Relaxed structures from a DFT study of S on Si's site in SiC (P63mc)

They can include metastable forms and reference structures, such as a clean host or a free molecule. Learned potentials proposed many of the starting structures, and made any amorphous part.

A periodic cell (C80SSi79), relaxed in HSE06:
160
Lattice="-6.1558 10.6622 0 7.6948 -2.6655 -10.0772 -12.3116 -5.3311 0" pbc="T T T"
Si -4.617 -7.993 -10.074
Si -6.154 -5.331 -10.073
Si -3.072 -5.338 -10.066
Si -4.615 -2.669 -10.071
Si -1.543 -2.668 -10.072
Si 1.537 -2.663 -10.076
Si -6.157 -0.003 -10.074
Si -4.631 2.668 -10.063
Si -3.082 5.34 -10.066
C -3.051 -5.352 -8.166
C -6.15 -5.333 -8.176
C -7.697 -2.666 -8.19
C -4.61 -2.677 -8.175
C -1.546 -2.674 -8.174
C 1.541 -2.664 -8.187
C 4.619 -2.663 -8.187
C -9.232 -0.003 -8.191
C -6.151 -0.008 -8.189
C -3.076 -0.001 -8.19
C -0.006 -0.002 -8.193
C 3.076 0.001 -8.19
C -7.695 2.634 -8.223
C -10.771 2.673 -8.176
C -4.619 2.665 -8.179
C -1.539 2.668 -8.191
C 1.534 2.665 -8.195
C -6.13 5.344 -8.221
C -3.07 5.333 -8.184
C 0.006 5.333 -8.194
Si -4.596 -6.209 -7.563
Si -6.162 -3.552 -7.555
Si -3.076 -3.586 -7.562
Si 0.004 -3.567 -7.562
Si -7.692 -0.888 -7.559
Si -4.615 -0.893 -7.557
Si -1.543 -0.895 -7.559
Si 1.536 -0.89 -7.561
Si 4.613 -0.888 -7.556
Si -9.222 1.778 -7.563
Si -3.079 1.778 -7.555
Si -0.003 1.775 -7.561
Si 3.073 1.778 -7.561
Si -7.615 4.395 -7.552
Si -1.532 4.447 -7.557
Si 1.543 4.443 -7.561
Si -3.075 7.107 -7.555
Si 0.004 7.112 -7.56
Si -6.158 1.776 -7.544
Si -4.616 4.444 -7.543
C -7.352 4.249 -5.81
C -7.716 -6.216 -5.661
C -9.244 -3.555 -5.665
C -6.179 -3.544 -5.657
C -10.76 -0.888 -5.665
C -7.694 -0.891 -5.663
C -4.608 -0.903 -5.662
C -1.551 -0.92 -5.664
C 1.53 -0.895 -5.666
C -6.115 1.707 -5.656
C -12.294 1.801 -5.664
C -9.216 1.784 -5.667
C -3.06 1.767 -5.662
C -0.001 1.766 -5.665
C -4.524 4.443 -5.655
C -1.498 4.447 -5.663
C -6.146 7.087 -5.668
C -3.064 7.11 -5.66
C -3.145 -3.562 -5.616
C -10.822 4.499 -5.616
Si -7.63 2.653 -5.076
Si -6.104 5.281 -5.077
Si -6.221 -5.301 -5.014
Si -7.717 -2.657 -5.036
Si -1.517 -2.695 -5.031
Si -4.665 -2.644 -5.015
Si -12.288 0.007 -5.039
Si -9.225 0.006 -5.042
Si -6.143 -0.024 -5.035
Si -3.077 -0.008 -5.038
Si -0.007 -0.013 -5.041
Si 3.057 0 -5.04
Si -13.848 2.671 -5.037
Si -10.744 2.66 -5.03
Si -4.604 2.66 -5.049
Si -1.53 2.666 -5.04
Si 1.534 2.665 -5.041
Si -3.031 5.331 -5.035
Si -4.614 7.987 -5.044
S -9.441 5.437 -4.944
C -9.247 -5.332 -3.151
C -10.778 -2.665 -3.151
C -9.235 0.004 -3.15
C -0.007 -0.004 -3.152
C -13.849 2.666 -3.15
C -7.692 2.67 -3.165
C -4.613 2.665 -3.153
C -6.155 5.325 -3.168
C -7.7 7.993 -3.152
C -4.62 7.993 -3.155
C -7.706 -2.661 -3.146
C -4.636 -2.652 -3.137
C -12.306 0.004 -3.148
C -6.159 0 -3.146
C -3.079 -0.002 -3.149
C -10.775 2.672 -3.15
C -1.536 2.666 -3.149
C -12.339 5.34 -3.136
C -3.066 5.333 -3.145
C -9.313 5.374 -3.148
Si -10.782 -4.442 -2.519
Si -7.72 -4.437 -2.509
Si -12.311 -1.776 -2.515
Si -9.243 -1.773 -2.516
Si -6.171 -1.763 -2.509
Si -3.086 -1.773 -2.516
Si -13.846 0.889 -2.513
Si -10.771 0.888 -2.515
Si -7.697 0.894 -2.522
Si -4.619 0.891 -2.52
Si -1.542 0.889 -2.518
Si -15.393 3.549 -2.524
Si -9.23 3.539 -2.538
Si -12.321 3.559 -2.513
Si -6.155 3.553 -2.53
Si -3.076 3.554 -2.52
Si -7.679 6.222 -2.541
Si -4.616 6.214 -2.527
Si -10.835 6.254 -2.484
Si -6.153 8.884 -2.519
C -10.776 -4.445 -0.625
C -12.307 -1.78 -0.618
C -9.237 -1.776 -0.623
C -6.155 -1.77 -0.627
C -13.847 0.886 -0.619
C -10.773 0.891 -0.62
C -7.7 0.89 -0.622
C -4.618 0.889 -0.624
C -1.54 0.889 -0.622
C -15.389 3.543 -0.637
C -12.314 3.558 -0.621
C -9.237 3.568 -0.643
C -6.156 3.552 -0.63
C -3.076 3.553 -0.622
C -13.86 6.221 -0.623
C -10.79 6.229 -0.606
C -7.708 6.214 -0.645
C -4.62 6.217 -0.63
C -9.235 8.886 -0.624
C -6.156 8.886 -0.623
Si -7.689 -2.659 -0.005
Si -3.08 0.002 0.001
Si -10.776 2.67 -0.003
Si -7.696 2.669 -0.007
Si -4.618 2.666 -0.003
Si -15.394 5.317 -0.009
Si -9.244 5.338 -0.001
Si -6.16 5.327 -0.01
Si -3.079 5.33 -0.002
Si -7.697 7.997 -0.006
Si -4.615 7.993 -0.003

A periodic cell (C80SSi79, charge -2), relaxed in HSE06:
160
Lattice="-6.1558 10.6622 0 7.6948 -2.6655 -10.0772 -12.3116 -5.3311 0" pbc="T T T"
Si -0.021 -5.35 -10.058
Si 1.557 -2.64 -10.062
Si -6.164 -0.032 -10.074
Si 0.024 -0.03 -10.074
S -3.533 5.137 -9.821
C -6.156 -5.317 -8.188
C -3.086 -5.332 -8.191
C -7.697 -2.665 -8.186
C -4.616 -2.661 -8.193
C -1.539 -2.662 -8.19
C 1.537 -2.644 -8.174
C 4.621 -2.649 -8.193
C -9.231 -0.002 -8.184
C -6.162 -0.01 -8.181
C -3.076 0.003 -8.191
C 0.003 0.006 -8.183
C 3.076 0.008 -8.187
C -10.774 2.666 -8.192
C -7.695 2.661 -8.192
C -4.619 2.66 -8.189
C -1.55 2.681 -8.213
C 1.537 2.67 -8.191
C -6.183 5.337 -8.174
C -0.003 5.339 -8.201
C -3.136 5.401 -8.053
Si -4.623 -6.22 -7.562
Si -3.079 -3.551 -7.561
Si -0.002 -3.551 -7.554
Si -6.154 -3.546 -7.554
Si -4.614 -0.886 -7.557
Si -1.54 -0.882 -7.56
Si 4.618 -0.883 -7.567
Si -9.236 1.777 -7.56
Si -6.151 1.771 -7.56
Si -3.081 1.787 -7.568
Si -0.012 1.791 -7.568
Si 3.075 1.782 -7.556
Si -7.704 4.439 -7.559
Si 1.529 4.45 -7.566
Si -1.546 4.464 -7.584
Si -0.008 7.112 -7.566
Si -7.698 -0.89 -7.549
Si 1.535 -0.873 -7.546
Si -4.652 4.437 -7.548
Si -3.073 7.164 -7.526
C -7.703 -6.218 -5.676
C -3.077 -3.554 -5.672
C -9.233 -3.55 -5.657
C -6.153 -3.548 -5.664
C -10.777 -0.886 -5.665
C -7.697 -0.891 -5.654
C -4.615 -0.892 -5.664
C -1.54 -0.887 -5.667
C 1.534 -0.881 -5.654
C -12.313 1.783 -5.664
C -9.236 1.776 -5.661
C -6.158 1.767 -5.66
C -3.079 1.783 -5.671
C -0.004 1.783 -5.667
C -10.776 4.444 -5.672
C -7.692 4.431 -5.675
C -1.548 4.451 -5.677
C -6.15 7.106 -5.663
C -4.637 4.43 -5.645
C -3.079 7.13 -5.639
Si -6.168 -5.331 -5.052
Si -9.221 5.326 -5.058
Si -7.689 -2.665 -5.025
Si -4.611 -2.667 -5.016
Si -1.536 -2.669 -5.04
Si -9.236 0 -5.035
Si -6.151 -0.007 -5.03
Si -3.08 0.007 -5.039
Si -0.008 0.004 -5.034
Si 3.077 0.001 -5.035
Si -13.849 2.675 -5.027
Si -10.775 2.672 -5.034
Si -7.694 2.661 -5.034
Si -4.621 2.661 -5.032
Si -1.545 2.673 -5.044
Si 1.535 2.668 -5.039
Si -6.16 5.325 -5.032
Si -3.092 5.335 -5.048
Si -0.007 5.337 -5.045
Si -4.621 8.004 -5.025
C -10.773 -2.666 -3.15
C -12.311 0.003 -3.153
C -3.082 0.01 -3.17
C -1.538 2.669 -3.154
C -12.339 5.324 -3.194
C -9.196 5.319 -3.205
C -3.078 5.331 -3.154
C -7.683 7.988 -3.173
C -9.239 -5.333 -3.15
C -7.685 -2.661 -3.135
C -4.598 -2.685 -3.131
C -9.232 -0.002 -3.145
C -6.149 -0.014 -3.141
C -0.006 0 -3.146
C -13.843 2.667 -3.143
C -10.77 2.671 -3.145
C -7.691 2.657 -3.149
C -4.615 2.659 -3.145
C -6.151 5.327 -3.147
C -4.617 7.999 -3.142
Si -10.777 -4.447 -2.517
Si -7.689 -4.446 -2.524
Si -12.313 -1.774 -2.52
Si -9.23 -1.78 -2.509
Si -6.119 -1.796 -2.494
Si -3.046 -1.768 -2.482
Si -13.852 0.89 -2.52
Si -10.77 0.895 -2.517
Si -7.684 0.882 -2.514
Si -4.608 0.88 -2.515
Si -1.549 0.884 -2.507
Si -6.154 3.55 -2.518
Si -15.385 3.55 -2.515
Si -12.3 3.572 -2.494
Si -9.234 3.569 -2.505
Si -3.078 3.553 -2.52
Si -10.759 6.145 -2.548
Si -7.697 6.223 -2.532
Si -4.617 6.219 -2.519
Si -6.167 8.881 -2.505
C -10.755 5.727 -0.844
C -2.86 -1.643 -0.716
C -10.771 -4.445 -0.624
C -12.308 -1.762 -0.627
C -9.254 -1.786 -0.619
C -6.234 -1.721 -0.58
C -13.861 0.863 -0.625
C -10.766 0.885 -0.624
C -7.68 0.87 -0.62
C -4.603 0.894 -0.621
C -1.517 0.942 -0.616
C -15.376 3.545 -0.621
C -12.352 3.491 -0.607
C -9.178 3.484 -0.615
C -6.145 3.549 -0.622
C -3.077 3.554 -0.624
C -13.853 6.211 -0.635
C -7.689 6.216 -0.639
C -4.611 6.215 -0.623
C -6.109 8.874 -0.615
Si -9.225 5.28 -0.052
Si -10.783 -2.668 -0.004
Si -13.84 -2.645 -0.001
Si -12.306 0.005 -0.005
Si -9.229 -0.008 -0.003
Si -3.046 -0.017 -0.026
Si -0.005 -0.005 -0.011
Si -16.912 2.664 -0.001
Si -10.767 2.669 -0.011
Si -4.609 2.663 -0.003
Si -15.383 5.325 -0.009
Si -12.297 5.302 -0.025
Si -6.161 5.334 -0.011
Si -3.082 5.321 -0.001
Si -7.707 8.022 -0.037

A periodic cell (C80SSi79, charge -1, net moment 1 μB), relaxed in HSE06:
160
Lattice="-6.1558 10.6622 0 7.6948 -2.6655 -10.0772 -12.3116 -5.3311 0" pbc="T T T"
Si -0.035 -5.348 -10.067
Si -4.647 2.644 -10.067
S -3.548 5.06 -9.88
C -6.155 -5.323 -8.186
C -3.085 -5.331 -8.187
C -7.694 -2.667 -8.187
C -4.615 -2.662 -8.189
C -1.538 -2.665 -8.189
C 1.543 -2.667 -8.191
C 4.624 -2.659 -8.194
C -9.226 -0.002 -8.185
C -6.157 -0.006 -8.186
C -3.075 0.002 -8.188
C 0.001 0.001 -8.189
C 3.078 0 -8.189
C -4.623 2.65 -8.178
C -10.773 2.666 -8.189
C -7.697 2.664 -8.188
C -1.537 2.67 -8.191
C 1.541 2.667 -8.189
C -6.173 5.333 -8.179
C 0.01 5.334 -8.193
C -3.085 5.327 -8.056
Si -4.622 -6.221 -7.558
Si -6.153 -3.551 -7.554
Si -3.079 -3.553 -7.557
Si 0 -3.555 -7.557
Si -7.695 -0.892 -7.554
Si -4.614 -0.888 -7.556
Si -1.538 -0.888 -7.558
Si 1.54 -0.888 -7.558
Si 4.62 -0.889 -7.564
Si -9.236 1.776 -7.558
Si -6.16 1.769 -7.553
Si -3.078 1.778 -7.556
Si 0.002 1.778 -7.558
Si 3.078 1.776 -7.559
Si -7.704 4.442 -7.554
Si -1.513 4.446 -7.556
Si 1.54 4.447 -7.562
Si -3.063 7.129 -7.556
Si -0.002 7.107 -7.563
Si -4.646 4.426 -7.544
C -7.696 -6.219 -5.665
C -9.235 -3.555 -5.664
C -6.153 -3.551 -5.66
C -3.078 -3.553 -5.665
C -10.771 -0.889 -5.663
C -7.695 -0.891 -5.66
C -4.615 -0.888 -5.664
C -1.539 -0.889 -5.666
C 1.537 -0.889 -5.664
C -12.311 1.778 -5.662
C -9.235 1.776 -5.661
C -6.16 1.775 -5.661
C -3.077 1.782 -5.665
C 0 1.776 -5.663
C -10.775 4.443 -5.663
C -7.699 4.44 -5.661
C -1.534 4.44 -5.659
C -6.152 7.105 -5.666
C -3.078 7.113 -5.659
C -4.634 4.432 -5.646
Si -6.159 -5.33 -5.04
Si -7.696 -2.668 -5.038
Si -4.612 -2.662 -5.027
Si -1.535 -2.668 -5.038
Si -12.31 0.001 -5.038
Si -9.233 -0.002 -5.037
Si -6.154 0 -5.04
Si -3.078 0.005 -5.038
Si -0.003 -0.002 -5.035
Si 3.076 -0.002 -5.04
Si -10.775 2.666 -5.038
Si -7.697 2.664 -5.035
Si -4.621 2.663 -5.031
Si -1.539 2.666 -5.035
Si 1.538 2.665 -5.039
Si -9.234 5.332 -5.041
Si -6.16 5.329 -5.031
Si -3.084 5.328 -5.048
Si -4.618 7.997 -5.035
Si -1.538 7.998 -5.038
C -9.238 -5.334 -3.153
C -10.775 -2.666 -3.15
C -7.697 -2.668 -3.153
C -6.154 0.003 -3.157
C -3.08 0.011 -3.167
C -13.849 2.665 -3.15
C -12.314 5.331 -3.153
C -9.23 5.332 -3.158
C -3.078 5.331 -3.154
C -7.686 7.99 -3.168
C -4.606 -2.659 -3.137
C -12.309 0.003 -3.148
C -9.233 -0.001 -3.147
C -0.004 -0.002 -3.147
C -10.772 2.668 -3.148
C -7.695 2.665 -3.147
C -4.618 2.664 -3.145
C -1.538 2.667 -3.148
C -6.157 5.331 -3.145
C -4.616 7.997 -3.149
Si -10.778 -4.445 -2.518
Si -7.699 -4.445 -2.523
Si -12.313 -1.775 -2.518
Si -9.235 -1.78 -2.513
Si -6.151 -1.774 -2.536
Si -3.045 -1.758 -2.478
Si -13.852 0.888 -2.52
Si -10.77 0.891 -2.516
Si -7.69 0.886 -2.518
Si -4.609 0.884 -2.52
Si -1.546 0.886 -2.507
Si -15.389 3.551 -2.519
Si -12.312 3.555 -2.513
Si -9.233 3.56 -2.518
Si -6.154 3.555 -2.516
Si -3.078 3.554 -2.519
Si -10.768 6.222 -2.536
Si -7.695 6.229 -2.52
Si -4.616 6.22 -2.519
Si -6.162 8.881 -2.507
C -6.274 -1.726 -0.663
C -10.786 6.092 -0.664
C -9.052 8.99 -0.697
C -10.775 -4.441 -0.624
C -12.313 -1.761 -0.624
C -9.262 -1.781 -0.62
C -13.853 0.881 -0.625
C -10.768 0.895 -0.622
C -7.693 0.89 -0.622
C -4.607 0.891 -0.627
C -1.522 0.932 -0.616
C -15.375 3.549 -0.624
C -12.324 3.532 -0.62
C -9.229 3.557 -0.622
C -6.154 3.555 -0.622
C -3.079 3.557 -0.624
C -13.866 6.21 -0.633
C -7.686 6.228 -0.627
C -4.61 6.218 -0.623
C -6.11 8.879 -0.617
Si -10.788 -2.665 -0.001
Si -13.845 -2.65 0
Si -12.307 0.007 -0.002
Si -9.233 -0.004 -0.001
Si -6.141 0.017 -0.003
Si -3.051 -0.023 -0.026
Si -0.005 -0.002 -0.008
Si -16.912 2.665 0
Si -13.851 2.653 0
Si -10.772 2.671 -0.001
Si -7.692 2.667 -0.001
Si -4.613 2.662 -0.004
Si -15.397 5.326 -0.004
Si -9.209 5.337 -0.003
Si -6.155 5.337 -0.004
Si -3.079 5.327 -0.001
Si -7.701 8.032 -0.026

A periodic cell (C80SSi79, charge +2), relaxed in HSE06:
160
Lattice="-6.1558 10.6622 0 7.6948 -2.6655 -10.0772 -12.3116 -5.3311 0" pbc="T T T"
Si 1.542 -2.666 -10.076
Si -9.232 -0.002 -10.075
Si -6.156 -0.002 -10.076
Si 3.082 -0.003 -10.076
C -6.148 -5.332 -8.177
C -3.077 -5.332 -8.203
C -7.693 -2.666 -8.187
C -4.612 -2.67 -8.177
C -1.541 -2.672 -8.178
C 1.54 -2.667 -8.188
C 4.618 -2.667 -8.189
C -9.233 -0.001 -8.187
C -6.153 0 -8.185
C -3.074 0.001 -8.194
C -0.002 -0.003 -8.192
C 3.082 -0.002 -8.187
C -10.769 2.67 -8.177
C -7.695 2.67 -8.177
C -4.613 2.666 -8.194
C -1.538 2.665 -8.195
C 1.537 2.665 -8.194
C -6.161 5.329 -8.177
C -3.08 5.327 -8.193
C 0.001 5.33 -8.192
Si -4.604 -6.214 -7.594
Si -6.16 -3.552 -7.56
Si -3.077 -3.569 -7.594
Si 0.007 -3.552 -7.559
Si -7.694 -0.89 -7.559
Si -4.611 -0.886 -7.564
Si -1.539 -0.888 -7.563
Si 1.542 -0.889 -7.561
Si 4.618 -0.893 -7.561
Si -9.233 1.769 -7.56
Si -6.15 1.778 -7.563
Si -3.075 1.778 -7.561
Si 0 1.775 -7.561
Si 3.077 1.776 -7.56
Si -7.706 4.448 -7.594
Si -4.616 4.439 -7.563
Si -1.539 4.442 -7.561
Si 1.538 4.439 -7.56
Si -3.076 7.106 -7.561
Si -0.001 7.108 -7.563
C -7.669 -6.222 -5.664
C -9.234 -3.555 -5.665
C -6.158 -3.552 -5.662
C -10.776 -0.892 -5.665
C -7.693 -0.889 -5.663
C -4.604 -0.902 -5.665
C -1.55 -0.91 -5.666
C 1.547 -0.889 -5.665
C -12.299 1.796 -5.666
C -9.232 1.77 -5.662
C -6.16 1.792 -5.665
C -3.08 1.776 -5.666
C -0.006 1.769 -5.666
C -4.639 4.44 -5.665
C -1.543 4.446 -5.666
C -6.148 7.11 -5.661
C -3.073 7.108 -5.664
C -3.076 -3.645 -5.633
C -10.692 4.487 -5.633
C -7.771 4.486 -5.633
Si -9.227 -5.328 -5.039
Si -6.172 -5.303 -5.019
Si -7.707 -2.661 -5.037
Si -4.651 -2.663 -5.019
Si -1.502 -2.665 -5.019
Si -9.237 -0.016 -5.037
Si -6.159 -0.003 -5.037
Si -3.075 0.002 -5.035
Si 0.003 -0.006 -5.039
Si -10.755 2.634 -5.019
Si -7.708 2.631 -5.019
Si -13.847 2.664 -5.035
Si -4.613 2.664 -5.034
Si -1.539 2.665 -5.039
Si 1.534 2.66 -5.04
S -9.232 5.33 -5.038
Si -3.08 5.333 -5.037
Si 0.001 5.331 -5.039
Si -6.136 5.359 -5.018
Si -4.601 8.003 -5.035
C -9.231 -5.333 -3.151
C -10.774 -2.668 -3.151
C -12.312 0 -3.151
C -6.153 0 -3.15
C 0 -0.002 -3.152
C -1.539 2.665 -3.151
C -9.232 5.33 -3.244
C -7.695 -2.666 -3.15
C -4.616 -2.662 -3.149
C -9.234 -0.003 -3.15
C -3.076 0 -3.15
C -13.849 2.664 -3.148
C -10.773 2.662 -3.149
C -7.69 2.662 -3.149
C -4.615 2.664 -3.149
C -12.313 5.329 -3.148
C -6.151 5.329 -3.148
C -3.077 5.329 -3.149
C -7.692 7.999 -3.148
C -4.614 7.997 -3.148
Si -10.772 -4.444 -2.523
Si -7.705 -4.439 -2.514
Si -12.313 -1.779 -2.523
Si -9.236 -1.78 -2.52
Si -6.165 -1.772 -2.513
Si -3.076 -1.768 -2.513
Si -13.849 0.886 -2.516
Si -10.775 0.875 -2.514
Si -7.694 0.875 -2.513
Si -4.614 0.889 -2.515
Si -1.536 0.89 -2.518
Si -12.318 3.548 -2.513
Si -9.232 3.514 -2.526
Si -6.145 3.548 -2.512
Si -15.387 3.555 -2.514
Si -3.074 3.552 -2.516
Si -10.805 6.238 -2.526
Si -7.659 6.238 -2.525
Si -4.604 6.223 -2.512
Si -6.144 8.892 -2.512
C -10.771 -4.446 -0.626
C -12.311 -1.777 -0.625
C -9.232 -1.778 -0.625
C -6.156 -1.78 -0.621
C -13.849 0.887 -0.62
C -10.771 0.888 -0.622
C -7.695 0.887 -0.621
C -4.616 0.887 -0.623
C -1.537 0.888 -0.622
C -15.388 3.554 -0.619
C -12.311 3.552 -0.626
C -9.232 3.564 -0.644
C -6.153 3.551 -0.625
C -3.075 3.552 -0.62
C -13.849 6.219 -0.622
C -10.762 6.213 -0.645
C -7.703 6.214 -0.644
C -4.617 6.219 -0.622
C -9.233 8.886 -0.626
C -6.155 8.885 -0.62
Si -10.773 -2.667 -0.026
Si -7.695 -2.667 -0.002
Si -12.311 -0.002 -0.003
Si -9.234 -0.003 -0.002
Si -3.077 0.001 -0.001
Si 0 0.001 -0.003
Si -10.774 2.666 -0.006
Si -7.69 2.665 -0.004
Si -1.537 2.664 -0.004
Si -15.389 5.33 -0.002
Si -12.31 5.327 -0.006
Si -9.232 5.331 -0.001
Si -6.153 5.327 -0.004
Si -3.077 5.329 0.001
Si -10.77 7.998 -0.004
Si -7.696 7.999 -0.004

A periodic cell (C80SSi79, charge +1, net moment 1 μB), relaxed in HSE06:
160
Lattice="-6.1558 10.6622 0 7.6948 -2.6655 -10.0772 -12.3116 -5.3311 0" pbc="T T T"
Si -4.616 -7.995 -10.076
Si -6.153 -5.333 -10.076
Si -4.615 -2.67 -10.075
Si -1.541 -2.669 -10.075
Si -4.623 2.663 -10.073
Si -3.077 5.338 -10.074
C -6.148 -5.333 -8.176
C -3.055 -5.348 -8.17
C -7.695 -2.668 -8.189
C -4.61 -2.677 -8.177
C -1.543 -2.676 -8.174
C 1.541 -2.667 -8.188
C 4.62 -2.665 -8.188
C -9.231 -0.003 -8.19
C -6.15 -0.01 -8.192
C -3.073 -0.002 -8.193
C -0.003 -0.003 -8.193
C 3.079 -0.001 -8.189
C -7.687 2.642 -8.211
C -10.767 2.672 -8.175
C -4.612 2.662 -8.188
C -1.536 2.666 -8.194
C 1.536 2.665 -8.195
C -6.134 5.333 -8.209
C -3.068 5.332 -8.19
C 0.006 5.331 -8.194
Si -4.601 -6.212 -7.571
Si -6.162 -3.553 -7.556
Si -3.076 -3.577 -7.571
Si 0.007 -3.564 -7.562
Si -7.692 -0.891 -7.56
Si -4.612 -0.893 -7.561
Si -1.539 -0.894 -7.561
Si 1.539 -0.891 -7.562
Si 4.615 -0.89 -7.559
Si -9.224 1.773 -7.563
Si -6.147 1.766 -7.561
Si -3.073 1.775 -7.559
Si 0 1.774 -7.561
Si 3.075 1.776 -7.561
Si -7.644 4.411 -7.587
Si -4.603 4.44 -7.56
Si -1.531 4.444 -7.56
Si 1.543 4.441 -7.561
Si -3.074 7.107 -7.558
Si 0.003 7.109 -7.562
C -7.459 4.306 -5.76
C -7.702 -6.219 -5.663
C -9.241 -3.555 -5.665
C -6.174 -3.545 -5.658
C -10.767 -0.889 -5.665
C -7.694 -0.888 -5.664
C -4.608 -0.898 -5.664
C -1.55 -0.916 -5.665
C 1.535 -0.895 -5.666
C -6.126 1.74 -5.666
C -12.297 1.799 -5.665
C -9.222 1.782 -5.665
C -3.064 1.769 -5.665
C -0.002 1.767 -5.666
C -4.565 4.436 -5.666
C -1.515 4.446 -5.665
C -6.151 7.092 -5.666
C -3.07 7.107 -5.663
C -3.13 -3.582 -5.619
C -10.785 4.499 -5.619
Si -6.21 -5.301 -5.016
Si -7.715 -2.658 -5.036
Si -1.515 -2.682 -5.025
Si -4.665 -2.644 -5.017
Si -12.297 0.004 -5.039
Si -9.231 -0.002 -5.04
Si -6.149 -0.014 -5.038
Si -3.075 -0.004 -5.037
Si -0.003 -0.01 -5.04
Si 3.065 0.001 -5.04
Si -7.655 2.626 -5.049
Si -13.849 2.667 -5.037
Si -10.752 2.652 -5.024
Si -4.601 2.657 -5.044
Si -1.531 2.665 -5.039
Si 1.534 2.663 -5.04
Si -6.099 5.314 -5.049
Si -3.049 5.329 -5.038
S -9.37 5.404 -4.978
Si -4.611 7.993 -5.041
C -9.242 -5.333 -3.151
C -10.776 -2.667 -3.15
C -9.235 0.002 -3.15
C -0.004 -0.003 -3.152
C -13.85 2.664 -3.151
C -7.693 2.667 -3.159
C -4.613 2.664 -3.153
C -6.155 5.326 -3.161
C -9.291 5.363 -3.179
C -7.697 7.996 -3.15
C -4.618 7.993 -3.153
C -7.703 -2.662 -3.148
C -4.63 -2.655 -3.142
C -12.309 0.001 -3.149
C -6.158 0.003 -3.15
C -3.078 -0.001 -3.15
C -10.775 2.668 -3.149
C -1.537 2.665 -3.149
C -12.331 5.337 -3.141
C -3.072 5.33 -3.149
Si -10.779 -4.443 -2.52
Si -7.715 -4.438 -2.513
Si -12.311 -1.778 -2.517
Si -9.241 -1.776 -2.517
Si -6.17 -1.765 -2.512
Si -3.082 -1.771 -2.515
Si -13.848 0.886 -2.516
Si -10.773 0.882 -2.514
Si -7.697 0.886 -2.517
Si -4.617 0.889 -2.518
Si -1.539 0.889 -2.518
Si -15.391 3.55 -2.522
Si -9.234 3.531 -2.533
Si -12.321 3.555 -2.514
Si -6.15 3.55 -2.523
Si -3.075 3.553 -2.518
Si -10.827 6.25 -2.496
Si -7.674 6.23 -2.535
Si -4.612 6.218 -2.521
Si -6.15 8.888 -2.516
C -10.772 -4.447 -0.624
C -12.306 -1.781 -0.617
C -9.233 -1.778 -0.622
C -6.154 -1.773 -0.627
C -13.847 0.883 -0.621
C -10.772 0.889 -0.621
C -7.698 0.888 -0.621
C -4.617 0.888 -0.624
C -1.538 0.888 -0.621
C -15.388 3.545 -0.632
C -12.312 3.554 -0.625
C -9.234 3.566 -0.644
C -6.155 3.551 -0.629
C -3.075 3.551 -0.621
C -13.853 6.219 -0.625
C -10.779 6.223 -0.62
C -7.705 6.214 -0.645
C -4.618 6.216 -0.627
C -9.233 8.886 -0.626
C -6.155 8.885 -0.622
Si -10.766 -2.672 -0.001
Si -7.688 -2.664 -0.008
Si -6.155 0.002 0.001
Si -3.078 0.002 -0.001
Si -13.85 2.66 -0.002
Si -10.774 2.667 -0.005
Si -7.693 2.667 -0.006
Si -4.615 2.664 -0.002
Si -15.389 5.318 -0.011
Si -9.238 5.334 -0.001
Si -6.157 5.326 -0.008
Si -3.078 5.328 -0.002
Si -7.695 7.998 -0.006
Si -4.615 7.993 -0.002
